Relaxed structures from a DFT study of an O vacancy near the interface of amorphous SiO2 on amorphous InGaZnO4

They can include metastable forms and reference structures, such as a clean host or a free molecule. Learned potentials proposed many of the starting structures, and made any amorphous part.

A reaction's end (Ga20H2In20O149Si35Zn20), relaxed in r2SCAN:
246
Lattice="11 0 0 0 11 0 0 0 26.3236" pbc="T T T"
Si 9.303 10.083 0.113
O 7.611 9.96 0.167
O 4.709 10.278 0.19
O 6.714 1.883 0.403
O 9.731 0.551 0.489
O 1.527 7.467 0.53
O 4.639 3.738 0.582
Zn 0.451 5.772 0.602
Zn 8.817 2.158 0.673
Ga 6.29 0.151 0.764
O 2.144 2.527 0.758
O 2.016 10.434 0.821
In 5.409 5.784 0.934
O 9.547 6 1.034
O 6.67 7.441 1.163
O 9.988 9.028 1.171
Ga 0.872 8.742 1.913
Zn 2.992 3.886 2.006
In 8.656 7.553 1.966
In 1.854 1.02 2.212
O 1.051 4.758 2.238
O 9.023 3.201 2.275
O 6.124 10.816 2.536
Zn 4.647 9.41 2.648
O 4.31 5.39 2.684
O 2.621 8.458 2.825
Ga 10.667 3.652 2.916
O 10.87 7.522 3.134
O 6.028 2.85 3.207
O 0.701 10.278 3.186
O 3.498 10.932 3.25
O 0.444 2.055 3.364
O 3.155 2.545 3.468
Zn 7.871 2.465 3.607
Zn 3.614 6.992 3.673
O 8.125 8.536 3.723
Ga 5.582 4.524 3.794
O 7.058 5.631 3.937
Zn 0.764 5.973 3.927
In 5.018 1.205 3.983
Zn 7.348 10.27 4.05
O 5.09 8.196 4.135
Ga 2.26 9.849 4.13
O 8.544 0.802 4.433
O 10.345 4.593 4.541
In 10.683 0.642 4.708
Zn 6.745 7.38 4.84
O 2.41 6.173 4.936
In 9.903 8.251 4.87
Ga 2.606 2.249 5.209
O 5.951 10.821 5.284
O 1.825 0.585 5.395
O 4.819 4.636 5.465
In 8.392 4.996 5.478
O 7.351 3.161 5.62
O 2.692 9.026 5.695
O 4.344 1.984 5.937
Zn 4.911 9.226 5.931
O 10.602 9.889 5.855
O 8.568 7.01 5.995
O 0.193 7.054 6.119
O 10.261 1.963 6.345
O 1.934 3.612 6.291
Zn 10.944 3.775 6.348
Ga 3.201 5.036 6.261
H 7.812 9.518 6.25
In 8.136 1.376 6.527
Ga 1.907 7.559 6.517
Ga 5.659 3.49 6.734
O 6.007 7.721 6.831
O 9.513 4.833 7.343
In 2.025 10.521 7.257
O 3.016 6.404 7.456
Ga 7.508 8.63 7.509
Ga 4.581 0.947 7.604
O 6.651 4.893 7.639
Ga 10.038 6.699 7.556
O 4.237 10.144 7.577
O 6.236 1.774 7.656
Zn 10.016 9.945 7.712
H 8.639 10.99 7.691
O 4.089 3.956 7.928
O 2.826 1.313 8.156
O 1.594 8.646 8.17
Zn 5.543 6.52 8.309
O 9.212 8.231 8.316
Zn 10.486 1.756 8.398
O 0.392 0.063 8.482
O 8.597 2.305 8.525
Ga 2.483 3.076 8.454
Ga 7.996 4.068 8.634
O 0.653 3.335 8.76
O 0.356 6.237 8.838
O 6.899 9.312 9.183
In 2.298 6.996 9.418
Ga 6.8 1.472 9.507
O 4.37 7.629 9.495
O 5.052 0.711 9.722
Ga 10.798 4.714 9.674
In 4.799 9.607 9.658
O 6.651 3.321 9.939
Zn 4.87 4.12 9.877
O 8.964 4.927 9.966
Zn 0.978 9.67 9.98
O 3.181 3.038 10.258
O 6.288 6.133 10.421
O 3.487 5.568 10.572
In 8.392 9.482 10.644
O 2.877 10.111 10.704
O 10.298 10.31 10.748
O 7.737 0.703 10.905
In 3.186 1.114 10.953
O 1.403 8.025 11.103
Ga 7.929 5.888 11.218
O 0.572 4.988 11.329
Ga 4.777 6.732 11.325
O 9.824 2.556 11.363
Zn 2.395 4.263 11.528
O 9.001 7.336 11.57
Ga 10.569 0.886 11.715
In 7.798 2.769 11.793
O 1.285 1.55 11.91
O 4.748 8.488 12.034
O 5.755 2.52 12.331
In 0.164 6.905 12.351
O 7.495 9.416 12.543
Zn 10.649 3.829 12.617
O 7.601 4.717 12.598
In 2.703 8.944 12.721
O 3.639 1.121 13.035
O 4.558 5.713 13.071
Zn 7.904 0.23 13.22
O 9.915 0.048 13.29
O 2.184 6.868 13.394
Si 5.152 1.541 13.513
O 2.439 4.158 13.453
Zn 8.506 7.984 13.452
Ga 5.76 9.217 13.481
O 5.967 0.126 13.605
O 10.234 5.5 13.624
O 10.391 8.406 13.646
O 1.357 10.187 13.737
In 1.888 1.96 13.947
O 8.221 2.077 13.887
In 5.963 4.235 13.906
Si 3.103 5.613 13.892
O 10.855 2.647 14.124
Si 10.809 9.911 14.085
O 6.741 7.87 14.405
O 4.085 9.234 14.489
O 5.15 2.525 14.771
Si 9.427 2.513 14.904
Si 9.739 5.428 15.167
O 9.032 4.001 15.441
O 8.674 6.641 15.432
O 6.321 5.396 15.494
O 3.403 5.638 15.48
Si 7.034 6.793 15.615
O 10.313 10.049 15.631
O 2.15 2.035 15.917
O 0.021 5.59 16.125
Si 4.05 9.708 16.061
O 9.634 1.537 16.169
O 5.364 10.62 16.268
O 2.73 10.53 16.481
O 7.873 10.7 16.579
Si 9.463 10.995 16.627
O 4.424 3.752 17.048
Si 3.593 5.115 17.006
O 6.651 7.449 17.04
Si 2.481 1.028 17.101
O 4.205 8.469 17.075
Si 6.486 0.181 17.27
O 6.325 1.789 17.401
O 2.099 4.928 17.631
Si 0.569 5.453 17.627
Si 4.973 2.533 17.928
Si 5.249 7.515 17.858
O 3.794 1.427 17.982
O 4.451 6.121 17.951
O 9.986 10.741 18.128
O 1.272 1.01 18.172
O 0.525 6.945 18.272
O 10.603 4.483 18.5
O 6.359 10.564 18.768
Si 10.948 0.698 19.01
O 10.065 2.022 19.312
O 5.695 8.08 19.321
O 5.341 3.091 19.413
O 2.549 8.048 19.616
Si 1.091 7.341 19.719
Si 10.348 3.53 19.782
Si 5.792 9.599 19.92
O 3.12 4.054 20.432
O 4.26 9.927 20.356
O 0.352 10.996 20.399
O 0.1 8.372 20.478
O 1.254 5.998 20.594
O 0.664 3.466 20.712
Si 4.697 3.848 20.666
O 9.122 4.079 20.717
O 5.299 5.341 20.887
Si 3.276 8.763 20.883
Si 1.757 4.561 21.108
Si 0.571 9.693 21.307
O 6.644 9.747 21.282
O 4.025 7.608 21.754
O 2.118 9.483 21.751
O 4.934 2.993 22.019
Si 5.017 6.38 22.092
Si 8.81 3.934 22.297
O 7.517 3.007 22.542
O 6.468 6.963 22.459
O 1.924 4.702 22.704
O 10.748 9.861 22.666
Si 6.676 10.34 22.808
O 6.015 0.816 22.885
O 8.893 8.025 22.873
Si 6.075 2.414 22.998
O 10.133 3.387 23.046
O 8.526 5.386 23.03
O 8.255 10.577 23.131
Si 7.851 6.86 23.243
O 4.383 5.533 23.352
Si 9.397 9.481 23.416
Si 2.924 5.044 23.911
O 6.001 9.362 23.886
O 5.75 2.879 24.52
Si 10.561 3.413 24.614
O 2.371 6.336 24.737
O 2.963 3.684 24.809
O 0.737 2.33 24.851
O 7.583 6.906 24.853
O 9.709 9.459 24.994
O 2.833 9.077 25.121
O 3.001 0.915 25.187
O 10.902 4.912 25.19
O 9.139 3.151 25.389
Si 2.245 2.363 25.463
In 8.706 5.255 25.665
Si 2.742 7.559 25.737
In 6.19 8.429 25.667
Si 3.125 10.462 25.956
Si 5.936 3.197 26.093
O 4.296 7.269 26.229
O 6.872 4.533 26.316

A reaction's end (Ga20H2In20O149Si35Zn20), relaxed in HSE06:
246
Lattice="11 0 0 0 11 0 0 0 26.3236" pbc="T T T"
Si 9.339 10.092 0.073
O 7.65 9.954 0.174
O 9.77 0.563 0.395
O 6.731 1.881 0.391
O 1.579 7.472 0.515
Zn 8.844 2.156 0.622
O 4.672 3.744 0.556
Zn 0.465 5.779 0.565
Ga 6.29 0.143 0.703
O 2.184 2.484 0.708
O 2.148 10.432 0.795
In 5.419 5.777 0.908
O 9.559 6.028 0.946
O 6.67 7.433 1.102
O 10.053 9.052 1.121
In 8.672 7.607 1.785
Ga 0.952 8.719 1.894
Zn 2.984 3.855 1.969
In 1.897 0.992 2.181
O 9.034 3.203 2.221
O 1.051 4.719 2.187
O 6.04 10.749 2.45
O 4.303 5.375 2.653
Zn 4.618 9.367 2.729
O 2.721 8.449 2.836
Ga 10.68 3.603 2.87
O 10.991 7.483 3.071
O 0.747 10.241 3.114
O 5.996 2.77 3.21
O 0.446 2 3.299
O 3.495 10.926 3.308
O 3.125 2.528 3.444
O 8.198 8.562 3.537
Zn 7.863 2.464 3.551
Zn 3.638 6.953 3.72
Ga 5.517 4.44 3.762
O 7.021 5.489 3.834
Zn 7.404 10.306 3.829
Zn 0.802 5.902 3.888
In 5.019 1.155 4.021
Ga 2.24 9.847 4.149
O 5.138 8.135 4.223
O 8.563 0.802 4.25
O 10.353 4.55 4.485
Zn 6.859 7.327 4.538
In 10.63 0.627 4.651
In 9.959 8.174 4.744
O 2.414 6.133 4.968
Ga 2.542 2.192 5.168
O 6.055 10.768 5.212
O 1.745 0.533 5.375
O 4.778 4.546 5.446
In 8.386 4.923 5.378
O 7.347 3.096 5.649
O 8.513 6.96 5.689
O 2.66 9.005 5.697
O 10.522 9.843 5.739
O 4.251 1.882 5.909
H 7.841 8.854 5.877
Zn 5.007 9.251 5.97
H 7.73 9.583 6.04
O 0.207 7.032 6.098
O 1.868 3.568 6.238
O 10.227 1.932 6.303
Zn 10.881 3.731 6.312
Ga 3.167 4.937 6.276
In 8.067 1.183 6.545
Ga 1.939 7.514 6.513
Ga 5.67 3.456 6.712
O 6.057 7.843 7.034
In 1.889 10.466 7.237
O 9.443 4.867 7.277
O 3.144 6.387 7.442
Ga 10.08 6.651 7.514
Zn 9.648 10.134 7.483
Ga 4.446 0.957 7.627
O 4.208 10.141 7.58
O 6.09 1.803 7.654
O 6.506 4.893 7.674
O 3.96 3.888 7.903
O 2.676 1.252 8.143
Zn 5.179 6.486 8.126
Ga 7.402 8.41 8.051
O 9.181 8.166 8.164
O 1.62 8.577 8.158
Zn 10.375 1.701 8.349
O 0.199 10.922 8.423
O 8.489 2.329 8.51
Ga 2.375 3.013 8.477
Ga 7.901 4.096 8.638
O 0.552 3.278 8.773
O 0.387 6.158 8.789
Ga 6.703 1.55 9.453
In 2.258 7 9.451
O 4.308 7.659 9.545
O 6.863 9.299 9.527
O 4.952 0.734 9.729
Ga 10.751 4.689 9.683
In 4.683 9.645 9.687
Zn 4.788 4.11 9.847
O 8.926 4.957 9.932
O 6.575 3.36 9.969
Zn 0.849 9.677 9.971
O 3.093 3.021 10.265
O 6.309 6.196 10.503
O 3.481 5.572 10.575
O 2.794 10.141 10.749
O 7.613 0.795 10.846
In 8.324 9.813 10.913
O 10.286 10.416 10.898
In 3.14 1.13 11.045
O 1.328 8.031 11.097
O 0.514 4.998 11.338
Ga 7.921 5.865 11.269
Ga 4.787 6.762 11.327
O 9.767 2.539 11.483
Zn 2.343 4.294 11.529
O 8.994 7.287 11.698
Ga 10.59 0.939 11.918
In 7.742 2.687 11.851
O 1.286 1.628 12.036
O 4.727 8.525 12.069
O 5.722 2.522 12.383
In 0.108 6.931 12.376
O 7.619 4.646 12.622
Zn 10.565 3.87 12.658
In 2.676 8.941 12.725
O 7.553 9.529 12.803
O 3.612 1.152 13.104
O 4.557 5.736 13.085
O 2.183 6.885 13.384
O 9.92 0.063 13.467
O 2.447 4.2 13.463
Zn 8.499 7.949 13.524
Ga 5.737 9.225 13.532
Si 5.121 1.566 13.573
O 5.929 0.159 13.708
O 10.244 5.519 13.687
O 10.388 8.406 13.737
Zn 7.903 0.215 13.828
O 1.361 10.143 13.769
In 5.952 4.258 13.906
Si 3.111 5.65 13.902
In 1.923 2.107 14.031
O 8.231 2.115 14.044
O 10.862 2.704 14.181
Si 10.836 9.891 14.183
O 6.676 7.81 14.408
O 4.078 9.236 14.528
O 5.114 2.578 14.802
Si 9.471 2.568 15.01
Si 9.755 5.475 15.224
O 8.655 6.664 15.446
O 6.343 5.355 15.525
O 3.406 5.657 15.491
O 9.094 4.045 15.57
Si 7.011 6.771 15.628
O 10.383 10.043 15.748
O 2.113 2.041 15.999
Si 4.056 9.707 16.091
O 9.726 1.565 16.247
O 0.035 5.71 16.162
O 5.387 10.597 16.303
O 2.752 10.543 16.513
O 7.903 10.789 16.476
Si 9.51 0.025 16.681
Si 3.593 5.134 17.017
O 6.647 7.445 17.045
O 4.396 3.758 17.079
O 4.206 8.473 17.106
Si 2.475 1.02 17.156
Si 6.516 0.198 17.259
O 6.312 1.794 17.404
O 2.099 4.969 17.64
Si 0.586 5.529 17.653
Si 4.965 2.541 17.944
Si 5.257 7.52 17.872
O 3.791 1.434 18.023
O 4.46 6.129 17.96
O 1.271 0.933 18.228
O 9.92 10.776 18.212
O 0.576 7.013 18.305
O 10.602 4.562 18.506
O 6.48 10.548 18.739
Si 10.93 0.719 19.065
O 10.092 2.081 19.301
O 5.735 8.09 19.319
O 5.365 3.101 19.416
O 2.618 8.115 19.621
Si 1.174 7.392 19.739
Si 10.351 3.59 19.769
Si 5.878 9.609 19.898
O 4.358 9.972 20.342
O 3.127 3.998 20.439
O 0.296 0.043 20.474
O 0.189 8.409 20.513
O 1.368 6.038 20.583
O 0.659 3.533 20.7
Si 4.709 3.846 20.668
O 9.118 4.119 20.698
O 5.259 5.359 20.867
Si 3.352 8.834 20.878
Si 1.79 4.58 21.099
O 6.745 9.759 21.241
Si 0.635 9.736 21.339
O 2.203 9.594 21.721
O 4.073 7.667 21.758
O 4.973 2.998 22.015
Si 5.026 6.402 22.075
Si 8.83 3.956 22.279
O 6.497 6.938 22.422
O 7.543 3.031 22.53
O 1.941 4.714 22.692
O 10.851 9.818 22.724
O 6.092 0.817 22.848
O 8.917 8.034 22.822
Si 6.777 10.354 22.762
Si 6.117 2.413 22.983
O 10.155 3.396 23.007
O 8.561 5.401 23.024
O 8.357 10.604 23.06
Si 7.876 6.877 23.212
O 4.386 5.561 23.331
Si 9.448 9.47 23.388
O 6.135 9.354 23.828
Si 2.94 5.048 23.896
O 5.781 2.854 24.505
Si 10.582 3.422 24.573
O 2.383 6.328 24.731
O 0.754 2.341 24.81
O 2.986 3.682 24.779
O 7.61 6.922 24.818
O 9.694 9.42 24.969
O 2.997 0.907 25.095
O 2.847 9.067 25.064
O 10.918 4.914 25.15
O 9.159 3.163 25.341
Si 2.263 2.352 25.413
In 8.717 5.25 25.603
In 6.2 8.441 25.621
Si 2.773 7.563 25.704
Si 3.176 10.465 25.868
Si 5.965 3.196 26.072
O 4.326 7.268 26.181
O 6.888 4.539 26.275
O 4.782 10.297 26.31

A reaction's end (Ga20H2In20O149Si35Zn20), relaxed in HSE06:
246
Lattice="11 0 0 0 11 0 0 0 26.3236" pbc="T T T"
Si 9.293 10.091 0.092
O 4.704 10.318 0.146
O 7.604 9.972 0.163
O 9.722 0.56 0.434
O 6.706 1.904 0.398
O 1.536 7.493 0.528
Zn 8.818 2.168 0.638
O 4.643 3.765 0.563
Zn 0.442 5.805 0.592
Ga 6.275 0.169 0.735
O 2.152 2.529 0.74
O 2.032 10.46 0.807
In 5.403 5.8 0.921
O 9.54 6.035 1.028
O 6.691 7.431 1.118
O 9.984 9.053 1.16
In 8.654 7.592 1.941
Ga 0.873 8.758 1.913
Zn 2.992 3.89 1.994
In 1.856 1.031 2.194
O 1.043 4.769 2.224
O 9.035 3.198 2.252
O 6.104 10.843 2.505
O 4.315 5.407 2.671
Zn 4.633 9.444 2.652
O 2.611 8.481 2.826
Ga 10.67 3.657 2.898
O 10.872 7.545 3.129
O 6.012 2.867 3.222
O 0.7 10.3 3.164
O 3.482 10.954 3.25
O 0.439 2.056 3.338
O 3.14 2.549 3.454
Zn 7.861 2.493 3.58
Zn 3.607 7.011 3.664
O 8.136 8.574 3.688
Ga 5.569 4.542 3.797
O 7.043 5.637 3.928
Zn 0.758 5.985 3.913
In 4.999 1.225 3.966
Zn 7.347 10.311 4.017
O 5.089 8.209 4.103
Ga 2.243 9.873 4.124
O 8.538 0.842 4.427
O 10.336 4.603 4.514
In 10.673 0.659 4.683
Zn 6.76 7.411 4.798
O 2.402 6.201 4.942
In 9.899 8.258 4.852
Ga 2.583 2.252 5.193
O 5.933 10.841 5.24
O 1.806 0.588 5.386
In 8.403 5.022 5.441
O 4.799 4.647 5.465
O 7.352 3.208 5.62
O 2.676 9.049 5.685
O 10.571 9.909 5.811
O 4.322 1.999 5.912
O 8.561 7.025 5.93
Zn 4.916 9.259 5.893
O 0.207 7.088 6.119
O 1.903 3.637 6.223
Ga 3.169 5.023 6.245
O 10.274 1.968 6.326
Zn 10.928 3.787 6.331
H 7.798 9.529 6.276
In 8.154 1.435 6.509
Ga 1.933 7.569 6.51
Ga 5.647 3.51 6.729
O 5.998 7.757 6.787
In 1.998 10.528 7.25
O 9.505 4.874 7.314
O 3.108 6.431 7.435
Ga 10.063 6.707 7.545
Ga 7.495 8.612 7.527
O 4.221 10.164 7.547
Ga 4.546 0.968 7.563
O 6.208 1.791 7.616
H 8.603 0.03 7.67
O 6.58 4.905 7.672
Zn 9.978 9.95 7.661
O 4.046 3.961 7.932
O 2.795 1.326 8.108
Zn 5.288 6.524 8.099
O 1.634 8.64 8.166
O 9.217 8.22 8.268
Zn 10.483 1.758 8.388
O 0.362 0.032 8.477
O 8.594 2.358 8.466
Ga 2.494 3.063 8.526
Ga 7.962 4.097 8.635
O 0.662 3.332 8.776
O 0.398 6.219 8.809
O 6.894 9.29 9.201
Ga 6.74 1.502 9.444
In 2.299 7.021 9.43
O 4.386 7.63 9.507
In 4.779 9.616 9.597
O 5.013 0.712 9.682
Ga 10.8 4.724 9.665
O 6.657 3.309 9.944
Zn 4.905 4.181 9.897
O 8.969 4.926 9.948
Zn 0.963 9.681 10.008
O 3.21 3.022 10.302
O 6.256 6.012 10.544
O 3.452 5.596 10.581
In 8.327 9.649 10.676
O 2.892 10.111 10.715
O 7.699 0.712 10.776
O 10.288 10.323 10.804
In 3.224 1.102 11.023
O 1.39 8.017 11.119
O 0.545 4.969 11.336
Ga 7.929 5.812 11.26
Ga 4.777 6.722 11.345
O 9.817 2.482 11.423
Zn 2.379 4.277 11.533
O 9.001 7.244 11.639
Ga 10.611 0.856 11.819
In 7.793 2.643 11.805
O 1.323 1.519 11.976
O 4.744 8.458 12.079
O 5.775 2.444 12.335
In 0.147 6.886 12.364
Zn 10.587 3.821 12.628
O 7.665 4.59 12.616
O 7.526 9.458 12.594
In 2.713 8.894 12.739
O 3.662 1.115 13.094
O 4.567 5.67 13.087
O 2.202 6.834 13.392
Zn 8.515 7.961 13.435
O 9.954 10.999 13.382
O 2.455 4.143 13.464
Ga 5.768 9.192 13.507
Zn 7.951 0.153 13.557
Si 5.181 1.519 13.55
O 5.984 0.103 13.684
O 10.262 5.476 13.663
O 10.399 8.36 13.697
O 1.383 10.093 13.774
In 6.006 4.225 13.898
Si 3.122 5.591 13.908
In 1.93 2.025 13.986
O 8.263 2.036 13.961
O 10.881 2.64 14.137
Si 10.847 9.844 14.15
O 6.779 7.86 14.423
O 4.114 9.21 14.522
O 5.2 2.538 14.774
Si 9.48 2.498 14.951
Si 9.77 5.412 15.202
O 9.086 3.977 15.498
O 6.342 5.391 15.479
O 3.409 5.621 15.496
O 8.698 6.609 15.468
Si 7.066 6.775 15.627
O 10.349 9.997 15.697
O 2.153 1.995 15.953
O 0.055 5.601 16.147
Si 4.081 9.685 16.087
O 9.719 1.508 16.2
O 5.391 10.6 16.308
O 2.764 10.503 16.511
O 7.903 10.734 16.556
Si 9.504 10.976 16.663
Si 3.611 5.11 17.021
Si 2.497 0.992 17.132
O 4.419 3.735 17.064
O 6.683 7.426 17.052
O 4.239 8.447 17.097
Si 6.516 0.18 17.287
O 6.329 1.781 17.428
Si 0.593 5.472 17.648
O 2.121 4.95 17.659
Si 4.974 2.523 17.948
Si 5.286 7.497 17.871
O 3.803 1.413 18.008
O 4.489 6.105 17.956
O 1.292 0.94 18.203
O 9.977 10.731 18.177
O 0.537 6.963 18.287
O 10.623 4.501 18.511
O 6.43 10.546 18.775
Si 10.959 0.687 19.04
O 10.102 2.033 19.299
O 5.737 8.071 19.326
O 5.338 3.091 19.426
O 2.564 8.071 19.614
Si 1.113 7.358 19.728
Si 10.361 3.538 19.779
Si 5.833 9.59 19.919
O 4.3 9.926 20.336
O 0.332 0.011 20.447
O 3.12 4.038 20.465
O 0.132 8.384 20.498
O 1.289 6.011 20.589
O 0.662 3.489 20.725
Si 4.698 3.844 20.681
O 9.118 4.064 20.695
O 5.29 5.339 20.891
Si 3.302 8.783 20.872
Si 1.761 4.574 21.12
Si 0.598 9.702 21.33
O 6.671 9.751 21.282
O 4.037 7.622 21.742
O 2.156 9.519 21.738
O 4.95 2.986 22.024
Si 5.015 6.387 22.086
Si 8.812 3.942 22.276
O 7.527 3.013 22.538
O 6.464 6.966 22.454
O 1.911 4.734 22.713
O 10.796 9.83 22.703
O 8.894 8.032 22.842
Si 6.717 10.35 22.8
O 6.05 0.819 22.891
Si 6.095 2.416 22.999
O 10.132 3.407 23.034
O 8.53 5.4 22.973
O 8.299 10.588 23.098
Si 7.86 6.863 23.211
O 4.37 5.551 23.343
Si 9.413 9.472 23.404
Si 2.919 5.063 23.912
O 6.056 9.373 23.882
O 5.764 2.887 24.515
Si 10.552 3.452 24.599
O 0.724 2.371 24.85
O 2.959 3.698 24.797
O 2.38 6.348 24.752
O 7.604 6.903 24.821
O 9.679 9.433 24.987
O 2.83 9.093 25.11
O 2.974 0.93 25.151
O 10.882 4.949 25.176
Si 2.235 2.379 25.446
O 9.134 3.195 25.375
In 6.219 8.427 25.645
In 8.7 5.28 25.675
Si 2.75 7.583 25.737
Si 3.122 10.486 25.931
Si 5.939 3.218 26.084
O 4.304 7.295 26.224
O 6.867 4.555 26.307

A reaction's end (Ga20In20O149Si35Zn20), relaxed in HSE06:
244
Lattice="11 0 0 0 11 0 0 0 26.3236" pbc="T T T"
O 4.771 10.314 0.007
Si 9.308 10.076 0.1
O 7.619 9.957 0.179
O 9.741 0.547 0.428
O 6.711 1.891 0.414
O 1.552 7.492 0.521
Zn 8.836 2.155 0.622
O 4.649 3.756 0.56
Zn 0.431 5.8 0.6
Ga 6.277 0.152 0.726
O 2.178 2.503 0.723
O 2.154 10.458 0.813
In 5.388 5.792 0.91
O 9.523 6.038 0.997
O 6.64 7.449 1.118
O 9.987 9.035 1.171
In 8.608 7.591 1.873
Ga 0.928 8.707 1.923
Zn 2.99 3.872 1.986
In 1.915 1.005 2.197
O 9.033 3.207 2.222
O 1.042 4.728 2.2
O 6.05 10.763 2.487
O 4.322 5.398 2.676
Zn 4.615 9.37 2.741
O 2.721 8.455 2.845
Ga 10.678 3.607 2.878
O 10.98 7.472 3.093
O 0.751 10.246 3.114
O 5.998 2.821 3.213
O 0.442 2.002 3.299
O 3.124 2.524 3.44
O 3.517 10.927 3.359
Zn 7.86 2.477 3.543
O 8.157 8.518 3.664
Ga 5.545 4.495 3.802
Zn 3.66 6.981 3.76
Zn 0.802 5.892 3.92
Zn 7.412 10.273 3.856
In 5.045 1.183 4.028
O 7.009 5.589 3.975
Ga 2.237 9.843 4.159
O 8.552 0.801 4.26
O 5.135 8.2 4.282
O 10.353 4.516 4.516
In 10.632 0.627 4.635
In 9.952 8.147 4.772
O 2.424 6.119 4.949
Zn 6.841 7.383 4.894
Ga 2.551 2.192 5.169
O 6.176 10.862 5.293
O 1.727 0.548 5.382
In 8.396 4.906 5.42
O 4.764 4.546 5.468
O 7.32 3.09 5.637
O 2.615 9.003 5.715
O 10.524 9.844 5.7
O 8.615 6.927 5.848
O 4.245 1.855 5.902
Zn 5.022 9.297 5.987
O 0.187 7.024 6.11
O 10.112 1.853 6.31
O 1.868 3.545 6.261
Zn 10.869 3.654 6.342
Ga 3.158 4.961 6.298
In 7.932 1.116 6.431
Ga 1.885 7.518 6.536
Ga 5.67 3.496 6.744
O 6.281 8.003 6.953
In 1.94 10.479 7.242
O 9.452 4.784 7.314
O 2.958 6.349 7.467
Ga 9.974 6.673 7.501
Zn 9.864 9.955 7.506
Ga 4.453 0.978 7.641
O 6.108 1.794 7.636
O 4.217 10.158 7.566
O 6.612 4.902 7.663
Ga 7.558 9.089 7.748
O 3.994 3.856 7.892
O 2.686 1.251 8.16
O 9.184 8.207 8.241
O 1.611 8.627 8.2
Zn 10.361 1.683 8.35
Ga 2.372 3.016 8.447
Zn 5.834 6.696 8.418
O 0.226 10.955 8.406
O 8.459 2.181 8.461
Ga 7.972 4.005 8.596
O 0.544 3.276 8.732
O 0.324 6.216 8.796
In 2.303 6.971 9.408
Ga 6.713 1.51 9.465
O 4.38 7.649 9.488
O 6.851 9.355 9.454
Ga 10.777 4.712 9.646
O 4.953 0.744 9.709
In 4.709 9.639 9.688
Zn 4.791 4.088 9.794
O 6.594 3.337 9.928
O 8.944 4.852 9.943
Zn 0.88 9.613 9.959
O 3.083 3.019 10.241
O 6.358 6.238 10.417
O 3.529 5.56 10.561
O 2.826 10.127 10.744
In 8.337 9.731 10.844
O 7.637 0.761 10.861
O 10.302 10.363 10.852
In 3.135 1.125 11.02
O 1.393 7.987 11.092
Ga 7.964 5.846 11.216
O 0.546 4.974 11.312
Ga 4.807 6.751 11.301
O 9.788 2.5 11.449
Zn 2.38 4.296 11.519
O 9.022 7.265 11.665
In 7.766 2.687 11.821
Ga 10.6 0.892 11.871
O 1.291 1.59 12.017
O 4.751 8.498 12.052
O 5.744 2.51 12.358
In 0.141 6.901 12.354
Zn 10.608 3.828 12.617
O 7.597 4.654 12.571
In 2.698 8.918 12.718
O 7.563 9.483 12.745
O 3.63 1.145 13.078
O 4.585 5.725 13.064
O 9.937 0.03 13.426
O 2.481 4.178 13.45
O 2.206 6.864 13.385
Si 5.143 1.549 13.545
Zn 8.519 7.923 13.499
Ga 5.761 9.206 13.515
O 5.951 0.138 13.669
Zn 7.924 0.203 13.697
O 10.265 5.483 13.655
O 10.409 8.376 13.708
O 1.377 10.119 13.762
In 5.969 4.239 13.891
Si 3.14 5.631 13.89
In 1.937 2.075 14.014
O 8.252 2.096 13.996
O 10.883 2.681 14.158
Si 10.847 9.863 14.161
O 6.703 7.807 14.406
O 4.1 9.227 14.51
O 5.142 2.553 14.781
Si 9.485 2.54 14.975
Si 9.774 5.444 15.193
O 8.679 6.638 15.415
O 9.102 4.017 15.533
O 6.362 5.343 15.504
O 3.438 5.638 15.478
Si 7.037 6.755 15.616
O 10.372 10.015 15.718
O 2.127 2.013 15.983
O 0.046 5.672 16.145
Si 4.077 9.698 16.076
O 9.73 1.537 16.212
O 5.395 10.605 16.286
O 2.766 10.519 16.508
O 7.907 10.767 16.499
Si 9.512 0.002 16.661
Si 3.611 5.125 17.009
O 6.68 7.416 17.042
Si 2.489 0.998 17.146
O 4.407 3.745 17.073
O 4.245 8.461 17.085
Si 6.521 0.193 17.258
O 6.324 1.791 17.409
O 2.114 4.97 17.628
Si 0.592 5.509 17.64
Si 4.972 2.531 17.945
Si 5.285 7.506 17.862
O 3.802 1.42 18.014
O 4.479 6.12 17.951
O 1.289 0.92 18.225
O 9.946 10.758 18.187
O 0.559 6.995 18.29
O 10.619 4.537 18.5
O 6.461 10.546 18.74
Si 10.942 0.701 19.052
O 10.103 2.062 19.291
O 5.748 8.082 19.313
O 5.355 3.091 19.422
O 2.594 8.104 19.606
Si 1.151 7.378 19.726
Si 10.358 3.57 19.767
Si 5.866 9.603 19.898
O 4.34 9.952 20.33
O 0.292 0.024 20.465
O 3.126 4.002 20.456
O 0.167 8.391 20.508
O 1.348 6.024 20.57
O 0.66 3.515 20.708
Si 4.707 3.839 20.676
O 9.122 4.097 20.694
O 5.268 5.348 20.875
Si 3.332 8.817 20.864
Si 1.78 4.576 21.104
O 6.723 9.767 21.248
Si 0.616 9.717 21.336
O 4.055 7.651 21.739
O 2.185 9.569 21.717
O 4.972 2.994 22.025
Si 5.017 6.399 22.074
Si 8.825 3.955 22.277
O 6.48 6.95 22.429
O 7.545 3.021 22.534
O 1.922 4.731 22.697
O 10.833 9.808 22.724
O 8.905 8.029 22.846
Si 6.76 10.353 22.772
O 6.084 0.818 22.874
Si 6.117 2.415 22.996
O 10.15 3.415 23.022
O 8.54 5.401 23.006
O 8.341 10.593 23.081
Si 7.859 6.871 23.218
O 4.371 5.567 23.334
Si 9.437 9.465 23.408
O 6.108 9.352 23.833
Si 2.922 5.068 23.9
O 5.785 2.87 24.518
Si 10.563 3.446 24.59
O 2.365 6.351 24.732
O 0.737 2.368 24.836
O 2.967 3.704 24.788
O 7.586 6.91 24.824
O 9.688 9.419 24.993
O 2.986 0.93 25.104
O 2.831 9.091 25.078
O 10.886 4.94 25.177
Si 2.25 2.374 25.429
O 9.139 3.177 25.353
In 8.698 5.265 25.641
In 6.187 8.447 25.626
Si 2.75 7.584 25.711
Si 3.168 10.489 25.879
Si 5.95 3.207 26.089
O 4.302 7.284 26.189
O 6.872 4.548 26.309
